Relaxed point defects in NaNbSSe (P63mc)

Each is one defect in a periodic cell, named by the atoms that it adds and removes. Nearby atoms may have rearranged, and its site needn't be the most stable one. Unless it was free, the lattice is the bulk crystal's, which may come from another functional.

Se in place of one Na atom (Na17Nb18S18Se19, charge +1), loosely relaxed in r2SCAN+rVV10:
72
Lattice="10.4213 0 0 5.2106 9.0251 0 0 0 14.4538" pbc="T T T"
Se 10.453 0.714 0.435
S 6.95 1.984 1.949
S 8.676 5 1.932
S 12.17 4.999 1.944
S 10.414 8.015 1.924
S 3.478 1.988 1.951
S 5.212 4.984 1.953
S 7.045 7.887 2.011
S 13.798 7.894 2.005
S 10.423 2.225 2.118
Nb 5.204 9.008 3.344
Nb 1.788 3.003 3.513
Nb 5.212 2.966 3.479
Nb 8.627 3.022 3.503
Nb 6.97 5.945 3.499
Nb 3.445 5.952 3.504
Nb 10.416 5.995 3.465
Nb 8.695 8.998 3.481
Nb 12.127 8.989 3.481
Se 10.421 1.956 5.134
Se 6.917 8.015 5.106
Se 13.926 8.019 5.106
Se 3.496 1.969 5.175
Se 6.94 1.967 5.168
Se 5.215 4.983 5.168
Se 8.707 5.01 5.182
Se 12.139 5.006 5.176
Se 10.417 7.992 5.154
Na 1.74 2.994 7.235
Na 8.688 2.994 7.235
Na 3.484 6.009 7.236
Na 6.943 6.009 7.239
Na 5.213 9.013 7.237
Na 8.678 8.999 7.228
Na 12.163 8.998 7.227
Na 5.216 2.999 7.254
Na 10.424 6.01 7.266
S 1.75 1 9.093
S 5.21 1.002 9.107
S 8.674 1 9.091
S 3.487 4.011 9.128
S 6.94 4.008 9.132
S 10.423 4.008 9.119
S 5.213 7.008 9.117
S 8.682 7.007 9.124
S 12.165 7.004 9.124
Nb 0.005 0.007 10.622
Nb 3.498 0.001 10.63
Nb 6.938 0.002 10.625
Nb 1.751 3.015 10.636
Nb 8.688 3.012 10.636
Nb 5.216 3 10.662
Nb 3.492 6.021 10.656
Nb 6.946 6.022 10.658
Nb 10.428 6.011 10.653
Se 1.744 0.999 12.238
Se 8.671 0.991 12.24
Se 5.212 0.982 12.345
Se 3.479 4.007 12.34
Se 6.944 4.006 12.337
Se 10.422 4 12.329
Se 5.212 7.05 12.327
Se 8.683 7.018 12.328
Se 12.159 7.02 12.326
Na 3.306 0.012 14.425
Na 7.12 0.007 14.427
Na 1.753 2.977 14.398
Na 5.213 2.984 14.438
Na 8.679 2.961 14.393
Na 10.427 6.031 14.418
Na 3.528 6.071 14.418
Na 6.894 6.067 14.417

Se in place of one Na atom (Na17Nb18S18Se19, charge -1), relaxed in r2SCAN+rVV10:
72
Lattice="10.4213 0 0 5.2106 9.0251 0 0 0 14.4538" pbc="T T T"
Na 3.277 0.002 0.005
Na 6.54 0.024 0.012
Na 8.731 2.826 0.032
Na 1.677 2.895 0.01
Na 5.21 3.058 0.011
Na 6.885 6.133 0.004
S 5.224 5.039 1.949
S 8.685 5.009 1.937
S 12.188 5.03 1.941
S 3.488 2.015 1.954
S 6.94 2.012 1.975
S 10.478 2.03 2.049
S 10.397 8.013 1.973
S 6.927 8.054 2
S 13.952 8.079 2.142
Nb 3.467 0 3.506
Nb 6.936 0.018 3.525
Nb 1.762 3.039 3.517
Nb 5.222 3.026 3.493
Nb 8.698 3.01 3.504
Nb 3.498 6.015 3.513
Nb 6.958 6.03 3.495
Nb 10.426 6.006 3.483
Nb 0.045 0.038 3.581
Se 3.505 2.02 5.176
Se 6.957 2.029 5.181
Se 10.453 2.06 5.219
Se 5.238 5.024 5.177
Se 8.701 5.022 5.162
Se 12.175 5.044 5.177
Se 6.99 8.017 5.212
Se 10.422 8.014 5.171
Se 13.904 8.035 5.217
Na 0.032 0.002 7.223
Na 3.51 0 7.228
Na 1.781 3.029 7.23
Na 5.225 3.014 7.232
Na 8.706 3.013 7.227
Na 3.49 6.01 7.228
Na 6.991 5.998 7.226
Na 10.437 6.012 7.226
Na 12.158 9.024 7.225
S 1.79 1.013 9.076
S 5.22 1.011 9.109
S 8.7 0.992 9.062
S 3.499 4.005 9.123
S 6.965 3.987 9.099
S 10.459 4.006 9.104
S 5.243 6.964 9.064
S 8.718 7.01 9.107
S 12.172 6.998 9.101
Nb 3.492 0.003 10.636
Nb 1.77 3.001 10.649
Nb 8.721 3.02 10.616
Nb 3.501 6.014 10.64
Nb 6.986 5.984 10.62
Nb 10.451 6.003 10.648
Nb 5.278 8.986 10.558
Nb 12.165 9.006 10.615
Nb 5.238 3.015 10.656
Se 8.756 0.954 12.139
Se 5.275 6.993 12.244
Se 1.722 0.97 12.291
Se 5.203 1.008 12.314
Se 6.988 3.993 12.34
Se 10.437 3.986 12.335
Se 8.698 7.01 12.326
Se 12.158 7.016 12.315
Se 3.486 4.015 12.351
Na 13.932 6.173 14.441
Se 14.335 9.001 14.427
Na 10.415 5.974 14.452

Se in place of one Na atom (Na17Nb18S18Se19, charge -3), loosely relaxed in r2SCAN+rVV10:
72
Lattice="10.4213 0 0 5.2106 9.0251 0 0 0 14.4538" pbc="T T T"
Na 3.182 0.002 0.005
Na 1.596 2.75 0.007
Na 8.841 2.738 0.008
Na 5.218 3.003 0.024
Na 6.794 6.281 0.006
Na 14.038 6.271 0.006
Na 12.451 9.021 0.007
S 8.672 5.005 1.946
S 12.173 5.008 1.942
S 10.423 8.035 1.941
S 3.464 1.998 1.967
S 6.97 1.993 1.966
S 5.212 5.035 1.969
S 10.428 2.022 2.135
S 6.957 8.021 2.129
S 13.891 8.015 2.131
Nb 5.216 3.007 3.503
Nb 8.687 3.018 3.547
Nb 12.157 3.019 3.548
Nb 6.959 6.011 3.545
Nb 10.416 6.01 3.49
Nb 13.878 6.007 3.544
Nb 8.694 9.013 3.543
Nb 12.145 9.011 3.543
Nb 5.21 9.02 3.622
Se 3.497 2.015 5.195
Se 6.942 2.011 5.196
Se 5.216 5.003 5.198
Se 8.702 5.023 5.2
Se 12.146 5.025 5.2
Se 10.424 8.003 5.198
Se 10.429 2.038 5.259
Se 6.982 8.01 5.257
Se 13.869 8.005 5.259
Na 0.002 -0.001 7.22
Na 3.502 0.002 7.225
Na 1.756 3.028 7.224
Na 5.216 3.011 7.224
Na 8.676 3.026 7.225
Na 3.462 5.996 7.227
Na 6.961 5.999 7.227
Na 10.422 6.014 7.234
Na 12.134 9.022 7.226
S 1.772 1.02 9.022
S 8.651 1.017 9.021
S 5.208 6.981 9.024
S 5.212 1.024 9.079
S 3.493 4 9.082
S 6.933 4.002 9.082
S 10.423 4.023 9.083
S 8.698 7.01 9.085
S 12.144 7.006 9.085
Nb 0.004 0.002 10.509
Nb 3.496 0.01 10.591
Nb 6.937 0.01 10.589
Nb 1.759 3.018 10.594
Nb 5.218 3.012 10.648
Nb 8.674 3.015 10.591
Nb 3.48 6.001 10.594
Nb 6.95 6.003 10.593
Nb 10.422 6.015 10.636
Se 1.735 0.996 12.166
Se 8.681 0.996 12.163
Se 5.208 7.016 12.169
Se 5.21 0.988 12.337
Se 3.463 4.012 12.339
Se 6.96 4.015 12.333
Se 10.422 3.986 12.311
Se 8.667 7.027 12.314
Se 12.168 7.023 12.313
Se 10.409 0.023 14.394
Na 10.42 6.012 14.439

Se in place of one Na atom (Na17Nb18S18Se19, charge -2, atomic moments summing to 0.8 μB), loosely relaxed in r2SCAN+rVV10:
72
Lattice="10.4213 0 0 5.2106 9.0251 0 0 0 14.4538" pbc="T T T"
Na 3.226 0.003 0.007
Na 7.196 0 0.008
Na 1.615 2.789 0.008
Na 8.814 2.778 0.005
Na 5.216 3.007 0.018
Na 3.598 6.232 0.008
Na 6.818 6.239 0.005
S 8.673 5.006 1.945
S 12.173 5.007 1.943
S 10.423 8.035 1.941
S 3.467 2 1.967
S 6.964 1.997 1.967
S 5.213 5.03 1.967
S 10.426 2.06 2.11
S 6.992 7.998 2.103
S 13.858 7.997 2.107
Nb 5.213 3.007 3.498
Nb 8.679 3.023 3.538
Nb 12.164 3.022 3.539
Nb 6.961 6 3.536
Nb 10.418 6.01 3.486
Nb 13.88 5.998 3.536
Nb 8.7 9.017 3.535
Nb 12.137 9.015 3.534
Nb 5.209 9.02 3.562
Se 3.494 2.014 5.191
Se 6.941 2.012 5.192
Se 10.428 2.022 5.228
Se 5.217 5.002 5.192
Se 8.704 5.024 5.195
Se 12.147 5.023 5.195
Se 6.968 8.016 5.226
Se 10.425 8.005 5.193
Se 13.884 8.014 5.227
Na 3.493 0.001 7.224
Na 1.75 3.02 7.223
Na 5.214 3.008 7.225
Na 8.681 3.02 7.223
Na 3.467 6.003 7.224
Na 6.958 6.006 7.224
Na 10.425 6.016 7.231
Na 5.214 9.024 7.221
Na 12.144 9.021 7.223
S 1.758 1.012 9.049
S 8.665 1.01 9.047
S 5.21 6.995 9.05
S 5.212 1.019 9.087
S 3.491 4.002 9.088
S 6.933 4.002 9.087
S 10.423 4.023 9.087
S 8.698 7.01 9.089
S 12.146 7.008 9.089
Nb 0.006 0.002 10.564
Nb 3.499 0.007 10.602
Nb 6.935 0.005 10.6
Nb 1.757 3.023 10.603
Nb 8.675 3.023 10.599
Nb 3.475 6.001 10.603
Nb 6.957 6 10.602
Nb 10.425 6.016 10.641
Nb 5.217 3.011 10.651
Se 1.762 1.012 12.187
Se 8.651 1.016 12.182
Se 5.211 6.982 12.189
Se 5.211 0.987 12.339
Se 3.463 4.012 12.34
Se 6.96 4.014 12.334
Se 10.42 3.989 12.313
Se 8.67 7.024 12.314
Se 12.168 7.022 12.314
Se 10.402 0.024 14.422
Na 10.422 6.012 14.445

Se in place of one Nb atom (Na18Nb17S18Se19, charge +1), relaxed in r2SCAN+rVV10:
72
Lattice="10.4213 0 0 5.2106 9.0251 0 0 0 14.4538" pbc="T T T"
Na 5.244 9.005 0.074
S 3.467 1.992 1.933
S 6.943 2.012 1.913
S 10.466 2.181 1.872
S 5.218 5.014 1.927
S 8.686 5.022 1.922
S 12.127 5.038 1.885
S 13.777 7.902 1.868
S 7.016 7.974 1.923
S 10.415 8.008 1.903
Nb 12.202 3.106 3.446
Nb 13.832 5.913 3.446
Se 9.65 0.459 3.465
Nb 5.199 2.998 3.452
Nb 8.683 3.077 3.455
Nb 6.985 6.019 3.454
Nb 10.412 6.026 3.461
Nb 8.699 8.968 3.454
Nb 12.082 8.983 3.452
Se 3.471 1.988 5.117
Se 6.946 2.011 5.138
Se 5.221 5.015 5.12
Se 8.683 5.026 5.146
Se 6.965 8.004 5.121
Se 10.47 2.134 5.159
Se 12.133 5.038 5.181
Se 13.824 7.93 5.156
Se 10.417 8.015 5.161
Na 5.216 3.002 7.248
Na 6.954 6.049 7.238
Na 5.24 9.013 7.218
Na 8.656 8.999 7.238
Na 6.941 0.006 7.269
Na 1.784 3.01 7.291
Na 8.673 3.018 7.272
Na 3.5 5.985 7.29
Na 10.41 6.021 7.279
S 5.212 0.997 9.148
S 8.696 0.998 9.147
S 12.169 7.017 9.15
S 1.741 0.999 9.152
S 3.488 4.005 9.157
S 6.953 4.014 9.15
S 10.43 4.003 9.153
S 5.219 7.021 9.151
S 8.69 7.016 9.157
Nb 0.013 0.003 10.686
Nb 3.483 0.003 10.686
Nb 6.961 0.003 10.686
Nb 1.75 3.006 10.688
Nb 5.231 3.006 10.684
Nb 8.697 3.008 10.687
Nb 3.49 6.022 10.687
Nb 6.958 6.022 10.686
Nb 10.436 6.017 10.684
Se 1.736 0.994 12.368
Se 5.21 0.998 12.364
Se 8.696 0.994 12.37
Se 3.488 4.003 12.355
Se 6.949 4.012 12.364
Se 10.428 4.007 12.362
Se 5.217 7.024 12.366
Se 8.69 7.016 12.358
Se 12.163 7.015 12.359
Na 6.929 0.004 14.411
Na 1.786 3.017 14.392
Na 5.213 3.003 14.44
Na 8.666 3.023 14.408
Na 3.492 5.974 14.389
Na 6.954 6.042 14.445
Na 10.405 6.021 14.413
Na 8.662 9.004 14.445

Se in place of one Nb atom (Na18Nb17S18Se19, charge -1), loosely relaxed in r2SCAN+rVV10:
72
Lattice="10.4213 0 0 5.2106 9.0251 0 0 0 14.4538" pbc="T T T"
Na 6.959 0.003 0.019
Na 5.154 3.041 0.05
Na 8.675 3.002 0.016
Na 12.109 3.021 0.019
Na 10.363 6.042 0.019
Na 13.864 6.059 0.023
Na 10.405 0.016 0.159
S 7.246 7.852 1.581
S 6.889 2.038 1.902
S 10.385 2.133 1.897
S 8.663 5.013 1.944
S 12.108 5.051 1.878
S 10.416 8.032 1.924
S 13.79 7.994 1.904
S 3.389 2 1.954
S 5.183 5.096 1.962
Nb 6.908 0.034 3.443
Nb 5.154 3.034 3.449
Nb 8.622 3.002 3.439
Se 5.986 8.64 3.384
Nb 12.07 3.119 3.453
Nb 10.416 6.017 3.465
Nb 13.757 6.027 3.456
Nb 7.024 6.128 3.466
Nb 8.646 8.893 3.467
Se 3.395 2.01 5.099
Se 6.893 2.042 5.131
Se 10.387 2.029 5.108
Se 8.675 4.989 5.123
Se 5.181 5.09 5.094
Se 10.437 8.04 5.137
Se 13.871 8.039 5.11
Se 12.117 5.045 5.186
Se 7.215 7.869 5.507
Na 0.009 0 7.148
Na 5.163 3.036 7.182
Na 8.699 2.984 7.196
Na 12.097 3.002 7.193
Na 10.361 6.045 7.219
Na 13.874 6.082 7.192
Na 12.195 9.02 7.191
Na 3.565 0.083 7.307
Na 6.926 5.901 7.307
S 8.695 0.999 9.143
S 3.46 4.021 9.136
S 10.413 4.019 9.148
S 12.149 7.026 9.147
S 1.735 1.01 9.151
S 5.231 1.018 9.155
S 6.947 3.99 9.155
S 5.205 7.02 9.151
S 8.68 7.025 9.164
Nb 0.009 0.004 10.684
Nb 3.482 0.014 10.689
Nb 6.967 0.007 10.684
Nb 5.202 3.023 10.679
Nb 8.696 3.004 10.684
Nb 12.157 3.019 10.684
Nb 6.948 6.019 10.689
Nb 10.418 6.028 10.686
Nb 13.893 6.026 10.684
Se 1.727 1.007 12.37
Se 5.229 1.02 12.354
Se 8.697 0.995 12.369
Se 3.463 4.017 12.37
Se 6.941 3.987 12.354
Se 10.413 4.02 12.364
Se 5.202 7.025 12.371
Se 8.679 7.023 12.363
Se 12.146 7.023 12.365
Na 3.575 0.108 14.377
Na 6.909 5.876 14.378

Se in place of one Nb atom (Na18Nb17S18Se19, charge -3), relaxed in r2SCAN+rVV10:
72
Lattice="10.4213 0 0 5.2106 9.0251 0 0 0 14.4538" pbc="T T T"
Na 1.773 2.977 0.005
Na 8.695 3.032 0.04
Na 5.229 2.96 0.055
Na 6.962 6.042 0.058
Na 10.46 6.023 0.057
Na 8.619 9 0.054
Na 15.516 8.96 0.361
S 13.524 7.673 1.576
S 3.462 1.99 1.945
S 6.988 2.009 1.902
S 10.486 2.208 1.896
S 12.112 4.942 1.9
S 5.24 4.961 1.897
S 8.68 5.008 1.943
S 7.002 7.976 1.893
S 10.358 8.009 1.892
Se 9.559 0.548 3.385
Nb 3.431 5.9 3.367
Nb 12.123 8.907 3.368
Nb 5.223 2.976 3.455
Nb 8.791 3.083 3.547
Nb 12.197 3.09 3.526
Nb 6.948 5.998 3.451
Nb 10.409 6.02 3.468
Nb 8.692 8.992 3.471
Se 6.984 1.974 5.141
Se 5.215 4.993 5.123
Se 13.881 7.95 5.096
Se 10.444 8.029 5.144
Se 3.514 1.983 5.153
Se 8.657 5.085 5.161
Se 12.211 5.097 5.165
Se 6.922 8.027 5.151
Se 10.516 2.378 5.499
Na 10.432 0.086 7.075
Na 5.255 2.994 7.174
Na 3.52 6.035 7.211
Na 10.431 5.973 7.187
Na 6.938 6.081 7.171
Na 8.653 8.978 7.161
Na 12.191 9.003 7.173
Na 1.873 3.094 7.29
Na 8.638 3.076 7.25
S 1.745 1.002 9.142
S 5.216 0.994 9.132
S 8.688 1.006 9.139
S 6.952 4.027 9.149
S 5.221 7.038 9.141
S 8.696 7.014 9.147
S 12.168 7.017 9.138
S 3.512 4.021 9.158
S 10.429 4.017 9.168
Nb 0.008 0.013 10.679
Nb 3.478 0 10.677
Nb 6.962 0.004 10.679
Nb 1.75 3.007 10.683
Nb 5.24 3 10.677
Nb 8.696 3.012 10.69
Nb 3.497 6.03 10.683
Nb 6.959 6.03 10.687
Nb 10.437 6.02 10.682
Se 3.494 3.982 12.344
Se 12.163 7.011 12.349
Se 1.726 0.991 12.37
Se 5.203 0.996 12.358
Se 8.696 0.997 12.377
Se 6.951 4.015 12.372
Se 10.433 4.014 12.373
Se 5.219 7.035 12.373
Se 8.698 7.017 12.368
Na 6.862 0.012 14.422
Na 3.48 5.828 14.381

Se in place of one Nb atom (Na18Nb17S18Se19, charge -2, atomic moments summing to 0.7 μB), relaxed in r2SCAN+rVV10:
72
Lattice="10.4213 0 0 5.2106 9.0251 0 0 0 14.4538" pbc="T T T"
Na 5.232 2.97 0.045
Na 8.694 3.027 0.02
Na 6.966 6.044 0.047
Na 10.461 6.028 0.042
Na 8.623 9.003 0.041
Na 15.519 8.951 0.331
S 13.524 7.676 1.58
S 3.466 1.996 1.944
S 6.986 2.014 1.902
S 10.475 2.194 1.893
S 12.103 4.932 1.903
S 5.24 4.981 1.902
S 8.69 4.999 1.946
S 7.005 7.977 1.909
S 10.358 8.007 1.893
Se 9.561 0.543 3.392
Nb 13.827 5.915 3.365
Nb 12.125 8.915 3.361
Nb 5.222 2.983 3.452
Nb 1.772 3.07 3.527
Nb 8.783 3.069 3.55
Nb 6.981 6.022 3.451
Nb 10.41 6.015 3.468
Nb 8.694 9.006 3.469
Se 6.977 1.975 5.137
Se 5.221 5.011 5.108
Se 13.865 7.946 5.09
Se 6.937 8.024 5.136
Se 10.446 8.026 5.136
Se 3.515 1.991 5.152
Se 8.667 5.072 5.162
Se 12.202 5.081 5.16
Se 10.511 2.375 5.502
Na 10.439 0.079 7.09
Na 5.252 3.002 7.185
Na 3.519 6.032 7.221
Na 10.432 5.971 7.203
Na 6.941 6.082 7.185
Na 8.656 8.984 7.172
Na 12.185 9.011 7.185
Na 1.867 3.085 7.305
Na 8.637 3.069 7.271
S 1.745 1 9.146
S 5.216 0.997 9.134
S 8.689 1.005 9.144
S 5.22 7.036 9.142
S 8.696 7.015 9.148
S 12.17 7.018 9.137
S 3.509 4.02 9.16
S 6.952 4.028 9.154
S 10.432 4.016 9.175
Nb 0.009 0.009 10.681
Nb 3.48 0.002 10.681
Nb 6.96 0.005 10.68
Nb 1.751 3.004 10.687
Nb 5.239 3.003 10.68
Nb 8.698 3.013 10.694
Nb 3.496 6.029 10.685
Nb 6.958 6.031 10.688
Nb 10.438 6.02 10.683
Se 3.493 3.981 12.346
Se 12.161 7.012 12.346
Se 1.726 0.987 12.37
Se 5.202 0.998 12.357
Se 8.695 0.996 12.374
Se 6.951 4.016 12.373
Se 10.433 4.013 12.373
Se 5.22 7.033 12.371
Se 8.698 7.016 12.366
Na 6.861 0.015 14.409
Na 1.771 2.97 14.447
Na 3.48 5.836 14.363

S in place of one Na atom (Na17Nb18S19Se18, charge +1), relaxed in r2SCAN+rVV10:
72
Lattice="10.4213 0 0 5.2106 9.0251 0 0 0 14.4538" pbc="T T T"
S 10.465 0.798 0.652
S 3.483 1.989 1.939
S 6.95 1.985 1.939
S 5.216 4.984 1.947
S 8.677 5.005 1.924
S 12.176 5.006 1.935
S 10.415 8.009 1.917
S 7.049 7.874 1.99
S 13.799 7.889 1.978
S 10.428 2.287 2.091
Nb 10.42 0.015 3.268
Nb 1.803 3.016 3.503
Nb 5.214 2.968 3.471
Nb 8.62 3.035 3.495
Nb 6.976 5.941 3.489
Nb 3.446 5.955 3.489
Nb 10.418 5.995 3.459
Nb 8.695 8.996 3.466
Nb 12.13 8.987 3.464
Se 10.425 1.957 5.108
Se 6.903 8.028 5.076
Se 10.419 7.996 5.144
Se 13.946 8.035 5.072
Se 3.499 1.968 5.168
Se 6.944 1.965 5.158
Se 5.216 4.988 5.159
Se 8.709 5.015 5.181
Se 12.145 5.014 5.171
Na 1.739 2.993 7.237
Na 8.691 2.991 7.238
Na 3.486 6.015 7.237
Na 6.941 6.014 7.24
Na 5.212 9.017 7.239
Na 8.675 8.999 7.232
Na 12.166 8.997 7.23
Na 5.217 2.995 7.258
Na 10.424 6.009 7.273
S 1.745 0.997 9.105
S 5.21 0.994 9.116
S 8.675 0.997 9.105
S 3.483 4.007 9.133
S 6.941 4.005 9.136
S 10.422 3.999 9.128
S 5.211 7.008 9.121
S 8.68 7.007 9.131
S 12.163 7.004 9.13
Nb 0.004 0.001 10.636
Nb 3.487 0.001 10.643
Nb 6.947 0.001 10.641
Nb 1.753 3.009 10.648
Nb 8.684 3.004 10.649
Nb 5.215 2.992 10.666
Nb 3.488 6.02 10.662
Nb 6.945 6.02 10.664
Nb 10.426 6.007 10.659
Se 1.733 0.988 12.269
Se 8.676 0.981 12.276
Se 3.476 4.003 12.343
Se 6.942 4.001 12.341
Se 10.42 3.995 12.337
Se 8.681 7.015 12.332
Se 12.156 7.014 12.331
Se 5.209 7.052 12.332
Se 5.206 0.979 12.351
Na 3.29 0.004 14.42
Na 1.75 2.943 14.386
Na 8.69 2.918 14.384
Na 5.213 2.981 14.428
Na 10.422 6.018 14.411
Na 3.529 6.065 14.407
Na 6.892 6.055 14.401
Na 12.297 9.017 14.419

S in place of one Na atom (Na17Nb18S19Se18, charge -1), relaxed in r2SCAN+rVV10:
72
Lattice="10.4213 0 0 5.2106 9.0251 0 0 0 14.4538" pbc="T T T"
Na 11.988 2.801 0.008
Na 5.184 3.01 0.035
Na 10.449 6.017 0.01
Na 6.88 6.146 0.015
Na 13.977 6.191 0.02
Na 8.56 9.019 0.012
Na 8.622 3.163 0.088
Na 12.143 9.021 0.078
S 3.453 2.007 1.949
S 12.165 5.001 1.934
S 10.404 8.026 1.941
S 6.924 2.019 1.979
S 5.201 5.023 1.952
S 8.672 5.045 1.956
S 6.905 8.047 1.969
S 13.878 7.995 2.045
S 10.42 2.021 2.066
Nb 5.193 3.008 3.494
Nb 8.666 3.017 3.512
Nb 12.152 3.011 3.519
Nb 6.932 6.032 3.491
Nb 10.419 6.014 3.48
Nb 13.878 6.001 3.514
Nb 8.66 9.017 3.487
Nb 12.138 9.02 3.505
Nb 15.608 9.022 3.522
Se 3.477 1.999 5.174
Se 6.936 2.01 5.179
Se 10.415 2.017 5.205
Se 5.214 5.012 5.174
Se 8.686 5.032 5.165
Se 12.147 5.018 5.181
Se 6.949 8.025 5.182
Se 10.41 8.017 5.162
Se 13.879 8.014 5.202
Na 1.766 3.015 7.216
Na 5.217 3.003 7.222
Na 8.695 3.013 7.22
Na 3.479 5.988 7.218
Na 6.981 6 7.209
Na 10.434 6.014 7.22
Na 5.235 9.011 7.208
Na 8.724 9.002 7.212
Na 12.164 9.013 7.22
S 1.826 1.008 9.062
S 5.243 1.003 9.112
S 8.71 0.988 9.074
S 3.512 3.993 9.134
S 6.955 3.994 9.108
S 10.472 4.01 9.105
S 5.247 6.944 9.063
S 8.725 6.993 9.122
S 12.186 6.983 9.111
Nb 5.326 8.966 10.53
Nb 1.782 2.992 10.648
Nb 8.728 3.046 10.613
Nb 6.975 5.988 10.641
Nb 8.742 9.021 10.637
Nb 12.165 8.981 10.625
Nb 5.248 2.993 10.671
Nb 3.517 6.003 10.651
Nb 10.471 5.996 10.662
Se 8.807 0.948 12.064
Se 1.768 0.948 12.262
Se 6.981 3.992 12.345
Se 10.442 3.984 12.331
Se 5.26 7.029 12.278
Se 8.71 7 12.329
Se 12.196 7.012 12.342
Se 5.25 0.977 12.352
Se 3.49 3.998 12.361
S 9.403 0.766 14.123

S in place of one Na atom (Na17Nb18S19Se18, charge -3), relaxed in r2SCAN+rVV10:
72
Lattice="10.4213 0 0 5.2106 9.0251 0 0 0 14.4538" pbc="T T T"
Na 7.216 0.047 0.01
Na 8.74 2.88 0.017
Na 5.184 3.006 0.018
Na 14.016 6.292 0.002
S 8.677 5.01 1.933
S 12.175 5.002 1.943
S 10.431 8.033 1.923
S 3.454 2.013 1.959
S 6.96 2.006 1.968
S 5.205 5.028 1.956
S 6.917 8.045 2.013
S 10.443 2.032 2.146
S 13.905 7.996 2.103
Nb 5.215 3.008 3.495
Nb 8.691 3.015 3.536
Nb 6.949 6.028 3.501
Nb 10.421 6.012 3.478
Nb 13.883 6 3.54
Nb 8.677 9.015 3.495
Nb 12.154 9.013 3.517
Nb 12.157 3.024 3.559
Nb 5.211 9.023 3.583
Se 3.499 2.001 5.184
Se 6.944 2.008 5.186
Se 5.228 5.006 5.184
Se 8.691 5.036 5.178
Se 12.145 5.032 5.204
Se 6.977 8.015 5.21
Se 10.415 8.014 5.166
Se 13.878 8.008 5.236
Se 10.428 2.027 5.258
Na 1.759 3.019 7.229
Na 5.213 3.015 7.225
Na 8.674 3.033 7.218
Na 3.473 5.997 7.229
Na 6.96 6.01 7.225
Na 10.418 6.016 7.229
Na 5.22 9.015 7.219
Na 8.701 9.018 7.222
Na 12.131 9.013 7.21
S 1.771 1.013 9.048
S 8.662 1.009 8.999
S 5.2 1.024 9.071
S 3.484 4.007 9.108
S 6.931 4.013 9.089
S 10.431 4.014 9.088
S 5.211 6.981 9.055
S 8.697 7.006 9.093
S 12.158 6.997 9.087
Nb 10.419 0.001 10.533
Nb 6.943 0.015 10.565
Nb 1.756 3.006 10.626
Nb 8.676 2.996 10.581
Nb 3.49 6.012 10.632
Nb 6.954 6.015 10.62
Nb 10.427 6.015 10.636
Nb 8.709 9.022 10.605
Nb 5.214 3.01 10.651
Se 8.681 0.989 12.141
Se 1.734 0.958 12.215
Se 5.224 7.052 12.243
Se 5.22 0.987 12.335
Se 6.959 4.008 12.335
Se 10.412 3.985 12.31
Se 8.683 7.021 12.319
Se 12.166 7.038 12.315
Se 3.46 4.008 12.353
Na 3.305 0.009 14.448
S 9.936 0.479 14.374
Na 10.452 6.002 14.435
Na 11.909 2.678 14.451
Na 6.862 6.17 14.451

S in place of one Na atom (Na17Nb18S19Se18, charge -2, atomic moments summing to 0.8 μB), loosely relaxed in r2SCAN+rVV10:
72
Lattice="10.4213 0 0 5.2106 9.0251 0 0 0 14.4538" pbc="T T T"
Na 7.077 0.037 0.038
Na 5.172 3.007 0.018
Na 6.879 6.14 0
Na 13.983 6.214 0.006
Na 8.634 3.1 0.054
S 8.673 5.033 1.946
S 12.167 4.997 1.94
S 10.421 8.032 1.927
S 3.451 2.011 1.951
S 6.937 2.017 1.975
S 5.2 5.022 1.951
S 6.907 8.048 1.978
S 10.433 2.025 2.117
S 13.892 7.986 2.065
Nb 5.201 3.007 3.493
Nb 8.675 3.016 3.523
Nb 12.157 3.014 3.542
Nb 6.936 6.03 3.491
Nb 10.42 6.014 3.477
Nb 13.879 5.995 3.523
Nb 8.668 9.017 3.486
Nb 12.147 9.017 3.506
Nb 15.618 9.018 3.547
Se 3.488 1.996 5.18
Se 6.938 2.008 5.181
Se 10.419 2.018 5.231
Se 5.221 5.008 5.177
Se 8.686 5.036 5.168
Se 12.145 5.023 5.191
Se 6.962 8.019 5.19
Se 10.413 8.017 5.159
Se 13.878 8.008 5.213
Na 1.761 3.012 7.226
Na 5.218 3.004 7.227
Na 8.686 3.02 7.22
Na 3.479 5.99 7.225
Na 6.969 6.001 7.222
Na 10.428 6.011 7.225
Na 5.23 9.008 7.214
Na 8.715 9.005 7.219
Na 12.153 9.01 7.215
S 8.694 0.993 9.028
S 1.798 1.003 9.058
S 5.228 1.006 9.093
S 3.5 3.996 9.121
S 6.948 3.999 9.104
S 10.45 4.006 9.097
S 5.23 6.964 9.065
S 8.711 6.996 9.106
S 12.175 6.988 9.097
Nb 5.261 8.999 10.541
Nb 1.769 2.995 10.637
Nb 8.707 3 10.599
Nb 3.504 6.003 10.643
Nb 6.967 6.002 10.636
Nb 10.448 6.005 10.647
Nb 8.728 9.013 10.623
Nb 12.178 9.011 10.592
Nb 5.231 2.997 10.661
Se 8.75 0.961 12.126
Se 1.76 0.947 12.241
Se 5.24 0.976 12.345
Se 6.969 3.997 12.338
Se 10.427 3.985 12.318
Se 5.239 7.04 12.27
Se 8.7 7.006 12.325
Se 12.182 7.021 12.329
Se 3.474 3.997 12.356
S 9.655 0.755 14.281
Na 11.932 2.743 14.449
Na 10.461 6.01 14.448
Na 8.568 9.022 14.452
